Relaxed structures from a DFT study of the intrinsic stacking fault on (111) in a random diamond-cubic Si0.333Ge0.667 alloy

They can include metastable forms and reference structures, such as a clean host or a free molecule. Learned potentials proposed many of the starting structures, and made any amorphous part.

The alloy (Ge96Si48), relaxed in r2SCAN:
144
Lattice="11.8608 -6.8479 0 0 13.6957 0 -1.9768 1.1413 19.4061" pbc="T T T"
Si 7.95 -4.562 0.394
Ge 9.887 -1.166 0.449
Ge 5.95 -1.147 0.407
Si -0.015 2.306 0.382
Ge 3.927 2.3 0.396
Si 7.928 2.311 0.432
Ge 11.818 2.294 0.381
Ge 1.994 5.694 0.385
Ge 5.928 5.733 0.424
Si 9.864 5.692 0.426
Ge 3.969 9.096 0.429
Ge 1.96 12.547 0.394
Ge -0.006 2.294 2.809
Si 9.837 5.717 2.809
Ge 7.898 9.094 2.824
Ge 1.974 12.535 2.844
Ge 5.981 -1.15 2.869
Si 9.884 -1.105 2.88
Ge 3.991 2.314 2.856
Ge 7.885 2.28 2.858
Ge 1.953 5.737 2.851
Si 5.957 5.7 2.851
Ge -0.011 9.104 2.85
Si 3.966 9.113 2.852
Si 5.94 3.47 3.647
Si 7.9 6.814 3.615
Ge -0.05 13.677 3.629
Ge 9.87 -3.388 3.663
Ge 3.971 0 3.658
Si 7.941 0.001 3.669
Ge 1.985 3.434 3.665
Ge 9.876 3.468 3.651
Si -0.031 6.841 3.67
Ge 3.99 6.849 3.657
Ge 2.006 10.229 3.663
Ge 5.904 10.239 3.693
Si 7.929 -0.005 6.032
Si 0.017 6.86 6.036
Ge 7.892 6.865 6.024
Si 9.878 -3.404 6.06
Ge 3.974 -0.057 6.095
Ge 2.001 3.438 6.107
Ge 5.904 3.448 6.057
Ge 9.908 3.448 6.097
Ge 3.925 6.835 6.111
Ge 1.992 10.251 6.117
Si 5.902 10.276 6.103
Ge -0.007 13.669 6.077
Ge 7.895 -2.28 6.84
Ge 9.898 1.116 6.841
Ge 9.873 -5.666 6.857
Ge 1.992 1.121 6.892
Ge 5.974 1.125 6.856
Ge -0.023 4.594 6.85
Si 3.957 4.571 6.934
Ge 7.899 4.584 6.918
Si 1.941 7.961 6.861
Ge 5.919 8.015 6.92
Si 0.022 11.407 6.886
Si 3.974 11.379 6.912
Ge 7.888 -2.32 9.3
Ge 1.99 1.099 9.333
Ge 5.939 1.144 9.305
Ge 9.881 1.152 9.292
Ge 0.044 4.579 9.297
Si 3.975 4.598 9.309
Si 7.857 4.596 9.32
Ge 1.995 7.945 9.262
Si 5.95 7.97 9.33
Ge 9.828 8.01 9.302
Ge 0.027 11.428 9.285
Si 3.938 11.412 9.277
Ge 5.89 -1.161 10.132
Ge 9.886 -1.149 10.11
Ge -0.012 2.269 10.105
Ge 3.96 2.323 10.132
Ge 7.903 2.332 10.131
Si 2.022 5.693 10.085
Si 5.92 5.721 10.108
Ge 9.847 5.698 10.09
Ge 0.028 9.123 10.111
Ge 3.979 9.143 10.077
Si 7.858 9.113 10.105
Si 2.011 12.518 10.103
Si 5.901 -1.145 12.541
Ge 9.903 -1.106 12.545
Si 3.979 2.249 12.539
Ge -0.003 2.271 12.542
Si 7.891 2.287 12.531
Ge 1.974 5.717 12.491
Si 5.919 5.694 12.482
Ge 9.861 5.699 12.533
Ge 3.957 9.176 12.537
Ge 7.85 9.156 12.509
Ge 2.021 12.524 12.517
Ge 0.039 9.122 12.563
Si 5.915 -3.373 13.33
Ge 9.865 -3.415 13.339
Si 3.981 0.001 13.303
Ge 7.868 0.016 13.308
Ge 2.016 3.406 13.314
Ge 5.931 3.43 13.327
Ge 9.857 3.393 13.341
Si 0.021 6.848 13.335
Ge 7.848 6.84 13.348
Ge 3.987 6.851 13.307
Si 1.993 10.275 13.379
Ge 0.01 13.664 13.36
Ge 3.963 -0.037 15.713
Si 5.946 3.439 15.737
Ge -0.002 6.872 15.74
Si 1.985 10.31 15.748
Ge 5.902 10.26 15.738
Ge 9.866 -3.442 15.775
Ge 7.93 0.025 15.757
Ge 1.982 3.416 15.753
Ge 9.902 3.429 15.788
Si 7.863 6.849 15.758
Ge 3.993 6.87 15.757
Si -0.014 13.639 15.763
Ge 1.948 1.098 16.535
Ge 5.929 1.183 16.55
Si 9.892 1.151 16.547
Ge 9.863 7.928 16.543
Si 0.035 11.409 16.532
Si 3.934 11.393 16.536
Ge 7.884 -2.275 16.62
Ge -0.005 4.57 16.599
Ge 3.993 4.555 16.555
Ge 7.876 4.589 16.6
Ge 1.993 8.041 16.582
Si 5.961 7.991 16.554
Si 7.907 -2.298 19.048
Ge 1.974 1.135 18.993
Ge 9.877 1.129 18.959
Ge 5.948 1.191 19.014
Si -0.037 4.554 19.018
Ge 3.984 4.563 19.013
Si 7.862 4.599 19.036
Si 1.983 7.98 19.008
Ge 5.964 8.009 18.983
Ge 9.835 7.998 19.015
Ge 0.004 11.396 18.954
Ge 3.999 11.384 18.964

The alloy (Ge96Si48), relaxed in r2SCAN:
144
Lattice="11.8608 -6.8479 0 0 13.6957 0 0 -2.2826 19.4056" pbc="T T T"
Ge 7.96 -4.554 0.391
Si 1.96 -1.157 0.404
Si 9.888 -1.161 0.406
Ge 5.931 -1.144 0.398
Ge -0.001 2.317 0.438
Ge 3.911 2.296 0.4
Si 11.822 2.302 0.401
Ge 1.993 5.702 0.388
Ge 5.923 5.737 0.426
Si 9.89 5.668 0.41
Ge 3.94 9.101 0.377
Ge 7.952 2.297 0.455
Ge 1.969 -1.138 2.822
Ge 9.86 -1.15 2.84
Si 11.816 2.298 2.793
Ge 9.869 5.665 2.836
Ge 3.951 9.116 2.833
Ge 7.957 -4.569 2.858
Si 11.857 -4.525 2.875
Ge 5.971 -1.114 2.857
Ge 3.92 2.313 2.862
Si 7.94 2.27 2.873
Ge 1.972 5.68 2.857
Si 5.939 5.699 2.85
Ge 11.851 0.045 3.632
Ge 5.965 3.429 3.649
Si 9.882 3.387 3.626
Ge 1.927 10.248 3.631
Ge 11.843 -6.81 3.658
Ge 5.949 -3.426 3.657
Si 9.916 -3.422 3.669
Ge 3.962 0.006 3.664
Si 7.92 0.038 3.651
Si 1.941 3.418 3.68
Ge 3.984 6.813 3.669
Ge 7.878 6.821 3.693
Si 9.903 -3.428 6.032
Si 1.99 3.439 6.043
Ge 9.871 3.441 6.032
Si 11.853 -6.824 6.058
Ge 5.95 -3.483 6.094
Ge 3.979 0.014 6.106
Ge 7.882 0.021 6.061
Ge 5.9 3.415 6.105
Ge 3.968 6.831 6.122
Ge 0.022 6.873 6.084
Si 7.877 6.856 6.103
Ge 1.969 10.243 6.079
Ge 9.87 -5.701 6.84
Ge 1.953 1.172 6.849
Ge 0.009 4.544 6.84
Ge 3.968 -2.302 6.891
Ge 7.948 -2.299 6.859
Si 5.933 1.15 6.931
Ge 9.875 1.16 6.918
Si 3.917 4.54 6.861
Ge 7.894 4.594 6.918
Ge 11.851 4.61 6.857
Si 1.994 7.983 6.885
Si 5.95 7.958 6.918
Ge 9.864 -5.742 9.3
Ge 3.967 -2.326 9.332
Ge 7.914 -2.28 9.307
Ge 11.855 -2.27 9.291
Ge 2.021 1.155 9.296
Si 5.951 1.176 9.308
Si 9.834 1.172 9.319
Ge 3.972 4.522 9.263
Si 7.925 4.547 9.33
Ge 11.806 4.588 9.302
Ge 2.001 8.004 9.283
Si 5.915 7.989 9.282
Ge 7.868 -4.586 10.137
Ge 1.967 -1.156 10.105
Ge 5.937 -1.1 10.132
Ge 9.879 -1.092 10.131
Ge 0.003 2.274 10.108
Si 3.999 2.269 10.086
Si 7.899 2.296 10.108
Ge 11.824 2.273 10.088
Ge 2.005 5.697 10.108
Ge 5.955 5.718 10.081
Si 9.836 5.688 10.104
Si 3.987 9.092 10.102
Si 7.88 -4.57 12.547
Ge 1.977 -1.157 12.541
Si 5.957 -1.175 12.538
Si 9.869 -1.137 12.53
Ge 0.021 2.314 12.542
Ge 3.95 2.291 12.494
Si 7.899 2.267 12.482
Ge 11.84 2.272 12.531
Ge 9.829 5.729 12.508
Ge 5.933 5.751 12.543
Ge 3.997 9.097 12.515
Ge 2.017 5.695 12.559
Ge 11.844 -6.843 13.336
Si 5.956 -3.422 13.301
Ge 9.85 -3.405 13.306
Ge 3.994 -0.02 13.315
Ge 7.908 0.005 13.331
Ge 11.837 -0.034 13.337
Si 1.995 3.425 13.336
Ge 5.965 3.425 13.306
Ge 9.829 3.414 13.349
Si 7.894 6.897 13.333
Si 3.965 6.851 13.383
Ge 1.987 10.238 13.358
Ge 5.934 -3.457 15.71
Si 7.924 0.014 15.745
Ge 1.968 3.453 15.743
Ge 7.882 6.835 15.742
Ge 11.848 -6.868 15.772
Ge 9.914 -3.393 15.752
Ge 3.959 -0.009 15.756
Ge 5.971 3.442 15.754
Si 9.847 3.422 15.76
Ge 0.022 6.852 15.781
Si 3.953 6.89 15.753
Si 1.96 10.216 15.759
Ge 3.917 -2.327 16.541
Ge 7.907 -2.248 16.543
Si 7.941 4.56 16.548
Si 2 7.992 16.545
Si 5.909 7.972 16.525
Ge 9.87 -5.694 16.606
Ge 1.972 1.148 16.593
Ge 5.969 1.129 16.562
Ge 9.863 1.159 16.595
Ge 11.846 4.505 16.553
Si 0.007 4.584 16.569
Ge 3.97 4.614 16.573
Ge 5.937 7.973 18.948
Si 9.903 -5.666 19.024
Ge 3.909 -2.304 19.003
Ge 7.941 -2.286 19.004
Ge 11.831 -2.264 18.997
Ge 5.94 1.14 19.021
Si 1.961 1.152 19.006
Si 9.901 1.159 19.027
Ge 7.957 4.546 18.972
Ge 11.85 4.54 19.031
Si 3.954 4.56 18.994
Ge 1.936 7.994 18.977

The alloy (Ge96Si48), relaxed in r2SCAN:
144
Lattice="11.8608 -6.8479 0 0 13.6957 0 1.9768 1.1413 19.4061" pbc="T T T"
Si 11.874 -4.546 0.393
Ge 9.913 -1.173 0.397
Ge 5.912 -1.141 0.388
Si 3.909 2.294 0.397
Ge 7.936 2.303 0.414
Si 11.831 2.296 0.388
Ge 2.004 5.702 0.44
Ge 5.897 5.734 0.387
Ge 9.898 5.67 0.438
Ge 3.939 9.102 0.395
Ge 7.954 9.142 0.425
Si 1.961 12.558 0.432
Ge 11.85 -4.601 2.826
Ge 5.928 -1.158 2.84
Ge 3.942 2.293 2.819
Ge 11.831 2.278 2.828
Si 7.919 9.116 2.849
Si 1.933 12.563 2.811
Ge 9.937 -1.148 2.862
Ge 7.952 2.317 2.869
Si 1.978 5.747 2.875
Ge 5.899 5.745 2.852
Si 9.908 5.688 2.861
Ge 3.944 9.101 2.86
Ge 3.904 -0.02 3.634
Si 11.852 6.811 3.612
Ge 1.962 10.31 3.638
Ge 9.856 -3.454 3.695
Ge 7.928 -0.001 3.657
Si 11.894 0.005 3.66
Ge 5.938 3.437 3.658
Ge 1.959 3.465 3.664
Si 9.899 3.464 3.66
Si 3.92 6.842 3.682
Ge 7.943 6.85 3.651
Ge 5.962 10.232 3.664
Si 11.88 -0.003 6.026
Si 3.966 6.86 6.045
Ge 11.843 6.865 6.024
Si 9.854 -3.419 6.104
Ge 7.927 -0.059 6.095
Ge 3.945 -0.027 6.08
Si 1.967 3.447 6.061
Ge 5.954 3.44 6.103
Ge 9.861 3.445 6.067
Ge 7.877 6.836 6.106
Ge 1.995 10.293 6.088
Ge 5.945 10.252 6.118
Ge 11.844 -2.277 6.84
Ge 1.984 7.964 6.842
Si 7.926 -2.317 6.916
Ge 5.945 1.122 6.889
Ge 9.925 1.122 6.86
Ge 1.961 1.183 6.854
Ge 3.928 4.593 6.851
Si 7.909 4.571 6.932
Ge 11.851 4.585 6.921
Si 5.893 7.961 6.861
Ge 9.869 8.016 6.921
Si 3.97 11.404 6.881
Si 7.892 -2.284 9.28
Ge 11.839 -2.317 9.3
Ge 5.944 1.099 9.33
Ge 9.891 1.143 9.308
Ge 1.919 1.163 9.299
Ge 3.997 4.578 9.296
Si 7.928 4.599 9.308
Si 11.811 4.597 9.323
Ge 5.949 7.944 9.262
Ge 1.971 8 9.292
Si 9.902 7.971 9.332
Ge 3.978 11.426 9.281
Si 11.813 -4.582 10.105
Si 5.964 -1.179 10.098
Ge 9.844 -1.161 10.139
Ge 3.943 2.267 10.101
Ge 7.914 2.324 10.132
Ge 11.856 2.333 10.134
Ge 1.98 5.699 10.108
Si 5.977 5.693 10.084
Si 9.876 5.722 10.11
Ge 3.983 9.121 10.107
Ge 7.932 9.143 10.081
Ge 1.942 12.547 10.088
Ge 11.809 -4.538 12.51
Ge 5.976 -1.172 12.511
Ge 3.954 2.268 12.536
Si 7.933 2.251 12.54
Si 11.848 2.288 12.534
Ge 1.999 5.74 12.541
Ge 5.93 5.716 12.491
Si 9.876 5.694 12.485
Ge 7.91 9.177 12.543
Ge 1.959 12.548 12.531
Si 9.857 -1.142 12.55
Ge 3.998 9.12 12.558
Si 9.87 -3.373 13.331
Si 7.93 0.003 13.304
Ge 11.828 0.017 13.313
Ge 1.965 3.432 13.337
Ge 5.967 3.404 13.313
Ge 9.884 3.431 13.332
Si 3.975 6.846 13.332
Ge 11.807 6.841 13.35
Ge 7.941 6.85 13.309
Ge 1.957 10.24 13.334
Ge 3.967 -0.032 13.356
Si 5.943 10.278 13.383
Ge 9.857 -3.439 15.737
Ge 7.905 -0.035 15.714
Si 9.898 3.437 15.744
Ge 3.949 6.87 15.736
Si 3.941 -0.055 15.757
Ge 11.893 0.026 15.763
Ge 1.972 3.405 15.774
Ge 5.928 3.415 15.753
Si 11.825 6.848 15.761
Ge 7.943 6.867 15.758
Ge 2.006 10.277 15.777
Si 5.928 10.316 15.754
Si 7.886 -2.304 16.528
Ge 1.967 1.081 16.545
Ge 9.88 1.173 16.539
Si 9.916 7.986 16.548
Ge 11.847 -2.282 16.606
Ge 5.889 1.102 16.551
Ge 3.952 4.576 16.618
Ge 7.937 4.55 16.557
Ge 11.844 4.581 16.583
Si 1.997 8.007 16.557
Ge 5.938 8.041 16.571
Si 3.98 11.422 16.553
Ge 7.912 -2.297 18.951
Si 11.908 -2.301 19.023
Ge 9.891 1.141 18.997
Ge 1.997 1.153 19.018
Ge 5.878 1.157 19.018
Ge 7.872 4.55 19.015
Si 3.945 4.558 19.048
Si 11.881 4.556 19.007
Ge 1.998 8.016 18.977
Si 5.914 7.989 18.99
Ge 9.901 7.983 18.972
Ge 3.917 11.437 18.989

The alloy (Ge96Si48), relaxed in r2SCAN:
144
Lattice="11.8608 -6.8479 0 0 13.6957 0 0 -2.2826 19.4059" pbc="T T T"
Ge 1.989 7.977 0.349
Si 9.884 -5.681 0.387
Ge 3.937 -2.275 0.378
Ge 7.95 -2.295 0.378
Ge 11.855 -2.328 0.423
Ge 5.937 1.142 0.385
Si 1.959 1.17 0.383
Si 9.9 1.179 0.374
Ge 3.918 4.574 0.364
Ge 7.958 4.566 0.432
Si 11.829 4.553 0.41
Ge 5.914 7.964 0.391
Ge 9.868 -5.671 2.814
Ge 3.947 -2.294 2.832
Ge 5.973 1.126 2.834
Ge 1.972 1.18 2.81
Ge 9.86 1.169 2.803
Ge 3.931 4.556 2.833
Si 11.811 4.551 2.8
Ge 1.972 7.981 2.807
Si 5.938 7.969 2.813
Ge 7.955 -2.269 2.85
Si 0 4.532 2.858
Si 7.936 4.571 2.855
Ge 11.849 -6.873 3.629
Ge 5.951 -3.47 3.627
Ge 3.966 0.012 3.648
Si 7.923 0.007 3.638
Ge 11.846 -0.029 3.625
Ge 5.966 3.432 3.645
Si 9.874 3.45 3.61
Ge 3.98 6.867 3.647
Ge 1.918 10.281 3.625
Si 9.923 -3.412 3.656
Si 1.952 3.445 3.656
Ge 7.881 6.84 3.665
Si 9.907 -3.433 6.038
Si 1.992 3.438 6.04
Ge 9.867 3.45 6.035
Si 11.853 -6.834 6.052
Ge 5.951 -3.487 6.088
Ge 3.979 0.017 6.108
Ge 7.885 0.017 6.063
Ge 5.9 3.415 6.114
Ge 3.967 6.839 6.118
Ge 0.022 6.858 6.091
Si 7.874 6.864 6.098
Ge 1.966 10.249 6.088
Ge 9.872 -5.707 6.845
Ge 1.95 1.169 6.849
Ge 3.971 -2.301 6.894
Ge 7.949 -2.305 6.866
Si 5.935 1.149 6.936
Ge 9.878 1.161 6.916
Ge 0.011 4.533 6.859
Si 3.915 4.544 6.862
Ge 7.891 4.602 6.925
Ge 11.848 4.61 6.876
Si 1.991 7.983 6.887
Si 5.949 7.959 6.923
Ge 9.864 -5.745 9.306
Ge 3.97 -2.324 9.336
Ge 7.913 -2.281 9.314
Ge 11.857 -2.274 9.305
Ge 2.02 1.156 9.296
Si 5.952 1.176 9.311
Si 9.835 1.174 9.32
Ge 3.971 4.526 9.264
Si 7.923 4.552 9.336
Ge 11.804 4.588 9.318
Ge 1.999 8.004 9.287
Si 5.914 7.99 9.285
Ge 7.867 -4.586 10.141
Ge 1.969 -1.153 10.108
Ge 5.938 -1.097 10.139
Ge 9.879 -1.09 10.134
Ge 0.004 2.273 10.116
Si 3.999 2.273 10.084
Si 7.899 2.3 10.109
Ge 11.824 2.274 10.098
Ge 2.005 5.7 10.117
Ge 5.953 5.722 10.086
Si 9.834 5.69 10.115
Si 3.986 9.095 10.104
Ge 1.979 -1.153 12.543
Si 5.957 -1.173 12.546
Si 9.869 -1.138 12.534
Ge 0.022 2.313 12.549
Ge 3.951 2.295 12.493
Si 7.9 2.271 12.484
Ge 11.839 2.272 12.542
Ge 9.828 5.731 12.519
Ge 5.932 5.754 12.546
Ge 3.996 9.101 12.518
Si 7.878 -4.569 12.551
Ge 2.018 5.696 12.568
Ge 11.846 -6.845 13.344
Si 5.954 -3.422 13.307
Ge 9.849 -3.41 13.311
Ge 3.994 -0.016 13.318
Ge 7.91 0.007 13.333
Ge 11.836 -0.038 13.347
Si 1.996 3.422 13.342
Ge 5.966 3.427 13.308
Si 7.891 6.898 13.339
Ge 9.828 3.414 13.359
Si 3.965 6.854 13.388
Ge 1.987 10.241 13.361
Ge 5.93 -3.459 15.718
Si 7.926 0.014 15.745
Ge 1.97 3.445 15.749
Ge 7.878 6.832 15.747
Ge 11.85 -6.875 15.779
Ge 9.91 -3.405 15.758
Ge 3.959 -0.005 15.759
Ge 5.971 3.444 15.757
Si 9.847 3.42 15.77
Ge 0.019 6.844 15.793
Si 3.952 6.892 15.759
Si 1.961 10.219 15.762
Ge 3.916 -2.319 16.541
Ge 7.906 -2.249 16.535
Si 1.998 7.996 16.542
Si 5.908 7.971 16.536
Ge 9.869 -5.709 16.607
Ge 1.971 1.144 16.602
Ge 5.971 1.133 16.556
Ge 9.864 1.157 16.599
Ge 11.847 4.501 16.56
Si 0.005 4.57 16.565
Ge 3.969 4.617 16.569
Si 7.94 4.562 16.555
Ge 5.93 7.99 18.942
Si 9.898 -5.744 19.008
Ge 3.916 -2.254 18.986
Ge 7.95 -2.257 18.976
Ge 11.834 -2.299 18.969
Si 1.962 1.115 19.003
Si 9.91 1.136 19.014
Ge 5.951 1.161 18.995
Si 3.951 4.563 18.97
Ge 7.947 4.58 18.963
Ge 11.848 4.558 19.024
Ge 1.936 8.009 18.951

The alloy (Ge96Si48), relaxed in r2SCAN:
144
Lattice="11.8608 -6.8479 0 0 13.6957 0 1.9768 1.1413 19.4064" pbc="T T T"
Ge 7.941 -2.306 0.355
Ge 11.847 -2.315 0.423
Ge 5.931 1.146 0.388
Si 1.952 1.166 0.376
Si 9.913 1.181 0.379
Ge 3.923 4.585 0.37
Ge 7.966 4.561 0.416
Si 11.83 4.556 0.413
Ge 1.989 7.973 0.377
Ge 5.908 7.965 0.402
Si 9.889 8.012 0.377
Ge 3.938 11.419 0.372
Ge 7.913 -2.307 2.813
Ge 1.928 1.139 2.8
Ge 5.932 1.15 2.838
Ge 9.935 1.178 2.811
Ge 3.963 4.614 2.841
Si 7.955 4.557 2.832
Si 11.817 4.576 2.807
Si 5.91 7.955 2.833
Ge 9.897 7.978 2.802
Ge 3.94 11.393 2.824
Si 11.849 -2.247 2.855
Ge 1.98 7.957 2.85
Ge 3.935 0.001 3.641
Ge 7.933 -0.003 3.628
Si 11.867 -0.019 3.645
Ge 5.982 3.458 3.637
Si 9.891 3.462 3.622
Ge 7.887 6.824 3.628
Si 11.841 6.809 3.596
Ge 5.929 10.219 3.645
Ge 1.917 10.286 3.631
Ge 9.913 -3.419 3.681
Ge 1.949 3.455 3.655
Si 3.979 6.878 3.66
Si 11.875 -0.012 6.03
Si 3.977 6.866 6.044
Ge 11.84 6.863 6.023
Si 9.859 -3.414 6.106
Ge 7.933 -0.057 6.086
Ge 3.95 -0.023 6.098
Si 1.967 3.447 6.07
Ge 5.965 3.444 6.102
Ge 9.859 3.445 6.054
Ge 7.872 6.834 6.104
Ge 5.94 10.25 6.117
Ge 1.989 10.289 6.096
Ge 1.985 7.957 6.845
Si 7.926 -2.315 6.91
Ge 11.847 -2.279 6.861
Ge 5.954 1.127 6.896
Ge 9.926 1.124 6.866
Ge 1.961 1.183 6.866
Ge 3.934 4.596 6.851
Si 7.914 4.573 6.939
Ge 11.848 4.584 6.926
Si 5.895 7.963 6.875
Ge 9.866 8.018 6.917
Si 3.968 11.404 6.888
Si 7.89 -2.284 9.276
Ge 11.84 -2.319 9.316
Ge 5.948 1.101 9.336
Ge 9.889 1.144 9.314
Ge 1.917 1.16 9.31
Ge 3.999 4.579 9.298
Si 7.93 4.599 9.315
Si 11.808 4.596 9.327
Ge 5.95 7.946 9.273
Ge 1.971 7.996 9.296
Si 9.899 7.971 9.331
Ge 3.976 11.424 9.288
Si 11.809 -4.586 10.113
Si 5.963 -1.179 10.101
Ge 9.839 -1.162 10.141
Ge 3.943 2.267 10.104
Ge 7.914 2.326 10.142
Ge 11.855 2.33 10.135
Ge 1.981 5.696 10.117
Si 5.976 5.693 10.09
Si 9.873 5.722 10.114
Ge 3.98 9.118 10.114
Ge 7.931 9.145 10.084
Ge 1.938 12.543 10.097
Ge 11.805 -4.543 12.517
Ge 5.974 -1.172 12.515
Ge 3.955 2.268 12.541
Si 7.934 2.251 12.549
Si 11.846 2.285 12.535
Ge 5.928 5.717 12.497
Si 9.874 5.695 12.488
Ge 7.91 9.178 12.545
Ge 1.954 12.543 12.54
Si 9.853 -1.145 12.551
Ge 1.999 5.737 12.551
Ge 3.993 9.117 12.565
Si 9.869 -3.373 13.337
Si 7.932 0.003 13.31
Ge 11.825 0.015 13.313
Ge 1.964 3.428 13.342
Ge 5.97 3.408 13.32
Ge 9.888 3.432 13.334
Si 3.974 6.846 13.344
Ge 7.942 6.853 13.311
Ge 1.953 10.235 13.343
Ge 3.965 -0.033 13.36
Ge 11.804 6.838 13.359
Si 5.941 10.278 13.383
Ge 9.858 -3.437 15.745
Ge 7.91 -0.032 15.722
Si 9.904 3.441 15.747
Si 3.94 -0.055 15.761
Ge 11.888 0.022 15.762
Ge 1.971 3.399 15.778
Ge 5.935 3.422 15.76
Si 11.823 6.846 15.77
Ge 3.95 6.871 15.751
Ge 7.947 6.873 15.76
Ge 2 10.271 15.788
Si 5.927 10.317 15.753
Si 7.882 -2.303 16.527
Ge 5.893 1.106 16.541
Ge 9.885 1.179 16.545
Si 3.975 11.417 16.548
Ge 11.85 -2.284 16.605
Ge 1.964 1.076 16.55
Ge 3.949 4.572 16.613
Ge 7.947 4.56 16.554
Ge 11.845 4.581 16.596
Si 1.986 7.998 16.562
Ge 5.944 8.045 16.571
Si 9.916 7.989 16.557
Ge 7.899 -2.289 18.93
Si 11.876 -2.321 19.005
Ge 1.964 1.131 19.009
Ge 5.891 1.169 18.984
Ge 9.929 1.17 18.991
Si 3.937 4.545 19.018
Ge 7.927 4.587 18.992
Si 11.895 4.558 19.009
Ge 1.956 7.979 18.963
Si 5.925 7.993 18.973
Ge 9.921 8.006 18.967
Ge 3.911 11.428 18.96

The alloy (Ge96Si48), relaxed in r2SCAN:
144
Lattice="11.8608 -6.8479 0 0 13.6957 0 -1.9768 1.1413 19.406" pbc="T T T"
Si 9.883 -5.686 0.374
Ge 7.936 -2.294 0.382
Si 1.959 1.166 0.367
Ge 5.939 1.15 0.408
Si 9.905 1.17 0.385
Ge -0.007 4.532 0.417
Ge 3.929 4.576 0.351
Ge 7.953 4.566 0.43
Ge 1.984 7.973 0.364
Ge 5.913 7.973 0.406
Si -0.024 11.398 0.398
Ge 3.938 11.415 0.374
Ge 1.967 1.149 2.786
Ge 9.893 1.122 2.817
Si 0.004 4.594 2.846
Ge 3.994 4.559 2.814
Ge 1.955 7.962 2.83
Si 5.953 7.972 2.838
Ge 9.84 7.978 2.797
Si -0.019 11.398 2.781
Ge 3.951 11.389 2.826
Ge 7.9 -2.253 2.852
Ge 5.977 1.175 2.868
Si 7.886 4.593 2.854
Ge 3.965 0.002 3.636
Ge 1.972 3.451 3.636
Si 5.964 3.456 3.637
Ge 9.873 3.459 3.622
Si -0.002 6.823 3.644
Si 7.872 6.837 3.608
Ge 3.987 6.857 3.649
Ge 1.928 10.276 3.638
Ge -0.017 13.655 3.601
Ge 9.911 -3.407 3.656
Si 7.925 0.011 3.659
Ge 5.932 10.227 3.685
Si 7.928 -0.007 6.038
Si 0.017 6.854 6.033
Ge 7.885 6.872 6.033
Si 9.883 -3.406 6.07
Ge 3.969 -0.054 6.091
Ge 2.004 3.439 6.1
Ge 5.907 3.448 6.063
Ge 9.911 3.441 6.09
Ge 3.923 6.838 6.117
Ge 1.975 10.258 6.111
Si 5.9 10.278 6.111
Ge -0.001 13.662 6.071
Ge 9.898 1.111 6.847
Ge 9.877 -5.669 6.86
Ge 7.896 -2.282 6.852
Ge 1.99 1.124 6.896
Ge 5.971 1.123 6.866
Ge -0.02 4.593 6.86
Si 3.956 4.572 6.937
Ge 7.902 4.585 6.92
Si 1.935 7.965 6.859
Ge 5.913 8.02 6.936
Si 0.014 11.407 6.898
Si 3.966 11.382 6.907
Ge 7.889 -2.321 9.31
Ge 1.991 1.1 9.337
Ge 5.936 1.143 9.313
Ge 9.882 1.15 9.297
Ge 0.047 4.579 9.304
Si 3.975 4.598 9.313
Si 7.86 4.596 9.324
Ge 1.994 7.948 9.262
Si 5.948 7.971 9.343
Ge 9.831 8.006 9.307
Ge 0.023 11.428 9.295
Si 3.935 11.412 9.274
Ge 5.889 -1.164 10.137
Ge 9.891 -1.151 10.116
Ge -0.01 2.268 10.109
Ge 3.961 2.324 10.139
Ge 7.904 2.33 10.132
Si 2.025 5.696 10.088
Si 5.923 5.719 10.113
Ge 9.848 5.696 10.102
Ge 0.03 9.121 10.116
Ge 3.977 9.145 10.083
Si 7.862 9.109 10.112
Si 2.012 12.517 10.104
Si 5.901 -1.146 12.547
Ge 0 2.269 12.545
Si 3.98 2.25 12.546
Si 7.893 2.284 12.532
Ge 1.976 5.719 12.496
Si 5.922 5.693 12.487
Ge 9.863 5.697 12.544
Ge 3.956 9.178 12.543
Ge 7.854 9.152 12.518
Ge 2.022 12.524 12.518
Ge 9.906 -1.11 12.55
Ge 0.041 9.119 12.567
Si 5.915 -3.374 13.335
Ge 9.867 -3.418 13.346
Si 3.979 0.003 13.308
Ge 7.87 0.014 13.311
Ge 2.015 3.408 13.318
Ge 5.934 3.43 13.331
Ge 9.857 3.388 13.344
Si 0.02 6.847 13.344
Ge 3.988 6.853 13.309
Ge 7.849 6.837 13.361
Si 1.988 10.278 13.384
Ge 0.012 13.665 13.364
Ge 3.955 -0.033 15.719
Si 5.95 3.438 15.743
Ge 5.901 10.258 15.745
Ge 9.87 -3.446 15.782
Ge 7.93 0.022 15.76
Ge 1.979 3.421 15.758
Ge 9.901 3.425 15.79
Si 7.867 6.844 15.773
Ge -0.006 6.873 15.751
Ge 3.991 6.871 15.757
Si 1.974 10.317 15.754
Si -0.013 13.644 15.765
Ge 1.944 1.107 16.545
Ge 5.928 1.178 16.543
Ge 3.995 4.556 16.546
Si 0.022 11.418 16.54
Si 3.93 11.395 16.53
Ge 7.889 -2.281 16.614
Si 9.889 1.151 16.557
Ge -0.007 4.571 16.605
Ge 7.885 4.58 16.607
Ge 9.869 7.925 16.552
Ge 1.992 8.046 16.575
Si 5.959 7.987 16.554
Ge -0.038 11.426 18.947
Ge 3.95 11.412 18.935
Si 7.915 -2.316 19.018
Ge 9.858 1.13 18.957
Ge 1.947 1.169 18.991
Ge 5.971 1.169 18.988
Si -0.014 4.544 19.006
Ge 3.978 4.582 18.982
Si 7.933 4.556 19.025
Si 1.975 7.994 18.978
Ge 5.963 8.006 18.961
Ge 9.872 7.979 19.011
